Relaxed point defects in OZn2N2C (P-4m2)

Each is one defect in a periodic cell, named by the atoms that it adds and removes. Nearby atoms may have rearranged, and its site needn't be the most stable one. Unless it was free, the lattice is the bulk crystal's, which may come from another functional.

One interstitial Zn atom (C24N48O24Zn49, charge +2), relaxed in r2SCAN:
145
Lattice="13.1868 0 0 6.5934 9.8901 -6.867 6.5934 9.8901 6.867" pbc="T T T"
O 16.5 9.886 -6.852
O 6.7 9.888 -6.763
O 9.783 9.889 -6.763
O 13.17 9.892 -6.85
Zn 8.244 9.891 -5.487
N 8.24 8.133 -4.662
N 14.836 8.255 -4.652
N 14.833 11.527 -4.655
N 8.237 11.65 -4.663
N 11.566 8.25 -4.64
N 18.106 8.244 -4.644
N 11.565 11.547 -4.639
N 18.099 11.531 -4.642
C 14.826 4.987 -3.458
C 14.828 14.794 -3.46
C 8.235 4.948 -3.424
C 8.241 8.189 -3.408
C 11.544 8.246 -3.413
C 14.834 8.263 -3.428
C 18.124 8.251 -3.416
C 11.542 11.527 -3.412
C 14.832 11.518 -3.43
C 18.119 11.529 -3.415
C 8.234 11.59 -3.409
C 21.423 14.833 -3.423
N 4.95 4.98 -2.233
N 8.237 4.954 -2.199
N 11.517 4.968 -2.23
N 14.823 5.001 -2.234
N 8.246 8.233 -2.205
N 11.531 8.246 -2.193
N 14.832 8.269 -2.205
N 18.135 8.259 -2.196
N 8.228 11.543 -2.206
N 11.525 11.512 -2.192
N 14.83 11.512 -2.207
N 18.13 11.526 -2.195
N 11.522 14.795 -2.228
N 14.832 14.78 -2.235
N 18.138 14.805 -2.229
N 21.422 14.825 -2.199
Zn 4.976 3.339 -1.156
Zn 11.491 3.327 -1.154
Zn 14.828 3.353 -1.165
Zn 11.492 16.436 -1.151
Zn 14.833 16.428 -1.167
Zn 18.167 16.446 -1.152
Zn 8.236 3.303 -1.102
Zn 4.925 6.603 -1.108
Zn 11.549 6.589 -1.104
Zn 14.829 6.632 -1.113
Zn 11.555 9.879 -1.08
Zn 14.828 9.891 -1.083
Zn 18.101 9.892 -1.084
Zn 14.829 13.149 -1.116
Zn 11.548 13.17 -1.103
Zn 18.104 13.181 -1.105
Zn 21.419 16.478 -1.103
Zn 8.241 6.553 -1.046
Zn 8.233 9.889 -1.028
Zn 21.42 13.225 -1.048
O 3.29 3.409 -0.06
O 13.179 3.399 -0.058
O 13.183 16.371 -0.061
O 16.479 16.383 -0.058
O 6.579 3.299 -0.005
O 9.889 3.294 -0.002
O 6.577 6.598 -0.002
O 9.899 6.593 0.002
O 13.187 6.641 0.002
O 16.475 6.65 -0.001
O 9.889 9.886 0.007
O 13.182 9.888 0.029
O 16.477 9.894 0.028
O 19.766 9.889 0.007
O 13.185 13.132 0
O 16.469 13.138 0.002
O 9.894 13.178 -0.001
O 19.759 13.185 -0.001
O 19.768 16.486 -0.001
O 23.075 16.48 -0.003
Zn 6.618 1.66 1.11
Zn 9.862 1.651 1.107
Zn 3.443 1.931 1.107
Zn 13.029 1.901 1.087
Zn 6.576 4.945 1.108
Zn 9.891 4.94 1.112
Zn 13.197 5.031 1.112
Zn 16.465 5.045 1.111
Zn 6.561 8.232 1.115
Zn 9.911 8.229 1.112
Zn 9.908 11.541 1.114
Zn 19.751 11.548 1.111
Zn 13.192 14.738 1.112
Zn 16.462 14.75 1.11
Zn 19.764 14.84 1.111
Zn 23.073 14.835 1.107
Zn 13.041 17.859 1.098
Zn 16.639 17.881 1.087
Zn 19.807 18.127 1.112
Zn 23.049 18.121 1.11
Zn 13.185 8.261 1.151
Zn 16.48 8.267 1.151
Zn 13.182 11.515 1.152
Zn 16.476 11.521 1.154
N 4.925 4.927 2.19
N 8.232 4.923 2.183
N 11.545 4.925 2.189
N 14.831 4.946 2.218
N 8.237 8.219 2.176
N 11.527 8.245 2.248
N 14.833 8.242 2.238
N 11.526 11.529 2.249
N 14.828 11.54 2.241
N 18.134 11.529 2.248
N 8.235 11.557 2.179
N 14.827 14.837 2.218
N 11.541 14.852 2.185
N 18.11 14.851 2.188
N 21.421 14.858 2.184
N 18.135 8.244 2.251
C 4.928 4.916 3.415
C 11.544 4.92 3.414
C 8.238 8.208 3.396
C 8.235 11.57 3.399
C 11.541 14.861 3.41
C 18.111 14.854 3.413
C 14.832 8.244 3.463
C 11.508 8.254 3.472
C 18.156 8.25 3.475
C 11.503 11.524 3.472
C 14.829 11.536 3.465
C 18.154 11.519 3.472
N 8.239 8.2 4.626
N 8.236 11.579 4.629
N 14.832 8.243 4.688
N 18.175 8.245 4.703
N 11.491 8.253 4.7
N 11.48 11.528 4.7
N 14.829 11.536 4.69
N 18.173 11.521 4.7
Zn 8.245 9.889 5.571
Zn 11.546 9.89 5.79
Zn 14.835 9.889 5.779
Zn 18.131 9.883 5.794

N in place of one O atom (C24N49O23Zn48, charge -1), relaxed in r2SCAN:
144
Lattice="13.1868 0 0 6.5934 9.8901 -6.867 6.5934 9.8901 6.867" pbc="T T T"
N 6.593 9.89 -6.862
N 11.532 8.241 -4.67
N 14.837 8.24 -4.668
N 11.536 11.542 -4.668
N 14.841 11.541 -4.67
N 8.249 8.171 -4.628
N 18.119 8.168 -4.629
N 8.255 11.614 -4.629
N 18.124 11.611 -4.627
C 11.535 4.941 -3.431
C 14.835 4.939 -3.429
C 8.251 8.203 -3.407
C 11.536 8.237 -3.445
C 14.834 8.235 -3.443
C 18.117 8.201 -3.408
C 11.539 11.546 -3.444
C 14.837 11.545 -3.446
C 8.256 11.58 -3.408
C 18.122 11.578 -3.407
N 4.943 4.935 -2.201
N 8.24 4.935 -2.201
N 11.537 4.934 -2.207
N 14.836 4.931 -2.205
N 8.241 8.228 -2.179
N 11.538 8.233 -2.219
N 14.832 8.231 -2.217
N 18.127 8.226 -2.18
N 11.539 11.549 -2.218
N 14.834 11.547 -2.22
N 8.245 11.555 -2.18
N 18.131 11.553 -2.179
N 11.537 14.85 -2.205
N 14.835 14.847 -2.207
N 18.132 14.845 -2.201
N 21.428 14.846 -2.202
Zn 4.949 3.286 -1.104
Zn 8.253 3.287 -1.104
Zn 11.555 3.276 -1.099
Zn 14.828 3.27 -1.096
Zn 4.943 6.578 -1.096
Zn 8.239 6.579 -1.097
Zn 11.535 6.584 -1.114
Zn 14.825 6.583 -1.112
Zn 8.237 9.891 -1.114
Zn 11.538 9.891 -1.135
Zn 14.835 9.89 -1.135
Zn 18.135 9.889 -1.113
Zn 11.547 13.197 -1.112
Zn 14.837 13.196 -1.114
Zn 18.134 13.201 -1.096
Zn 21.43 13.202 -1.096
Zn 11.544 16.51 -1.095
Zn 14.817 16.505 -1.099
Zn 18.12 16.493 -1.103
Zn 21.423 16.495 -1.104
O 3.305 3.299 0.004
O 6.598 3.292 0.004
O 9.892 3.296 0.003
O 13.19 3.326 0.005
O 6.593 6.58 0.012
O 9.896 6.585 0.001
O 13.18 6.603 0.003
O 16.471 6.586 -0.002
O 6.593 9.891 -0.003
O 9.903 9.89 -0.018
O 13.187 9.891 -0.022
O 16.469 9.891 -0.017
O 9.901 13.194 -0.001
O 13.191 13.178 0.003
O 16.476 13.197 0.001
O 19.781 13.2 0.011
O 13.182 16.455 0.005
O 16.481 16.485 0.002
O 19.774 16.488 0.005
O 23.068 16.482 0.004
Zn 3.279 1.635 1.098
Zn 6.594 1.635 1.102
Zn 9.915 1.632 1.099
Zn 13.188 1.583 1.081
Zn 3.296 4.943 1.114
Zn 6.597 4.938 1.118
Zn 9.898 4.939 1.113
Zn 13.188 4.947 1.115
Zn 6.599 8.247 1.107
Zn 9.906 8.245 1.093
Zn 16.481 8.248 1.093
Zn 13.191 8.255 1.1
Zn 9.892 11.533 1.094
Zn 13.181 11.527 1.1
Zn 16.467 11.537 1.093
Zn 19.773 11.535 1.108
Zn 13.184 14.833 1.115
Zn 16.475 14.842 1.113
Zn 19.776 14.842 1.119
Zn 23.077 14.838 1.113
Zn 16.458 18.148 1.099
Zn 19.779 18.146 1.102
Zn 23.093 18.145 1.099
Zn 13.186 18.198 1.08
N 4.945 4.946 2.212
N 8.247 4.945 2.21
N 11.541 4.973 2.217
N 14.837 4.974 2.216
N 8.258 8.243 2.18
N 11.547 8.249 2.2
N 18.125 8.244 2.181
N 14.835 8.25 2.199
N 8.248 11.538 2.181
N 11.538 11.532 2.199
N 14.826 11.533 2.2
N 18.115 11.54 2.179
N 11.535 14.808 2.216
N 14.832 14.808 2.217
N 18.126 14.837 2.21
N 21.428 14.836 2.212
C 4.944 4.952 3.438
C 8.245 4.95 3.435
C 11.539 4.962 3.442
C 14.837 4.963 3.441
C 8.281 8.232 3.408
C 11.551 8.242 3.425
C 14.827 8.243 3.424
C 18.098 8.233 3.409
C 8.274 11.548 3.409
C 11.546 11.538 3.424
C 14.821 11.538 3.425
C 18.092 11.55 3.408
C 11.536 14.818 3.441
C 14.833 14.819 3.441
N 8.311 8.233 4.629
N 11.558 8.239 4.649
N 14.817 8.24 4.648
N 18.065 8.235 4.63
N 8.306 11.546 4.63
N 11.555 11.54 4.648
N 14.814 11.541 4.649
N 18.062 11.547 4.628
Zn 11.533 9.89 5.744
Zn 14.838 9.89 5.743
Zn 8.171 9.89 5.791
Zn 18.202 9.891 5.792
O 13.186 9.89 6.849
O 9.918 9.891 6.859
O 16.453 9.888 6.859
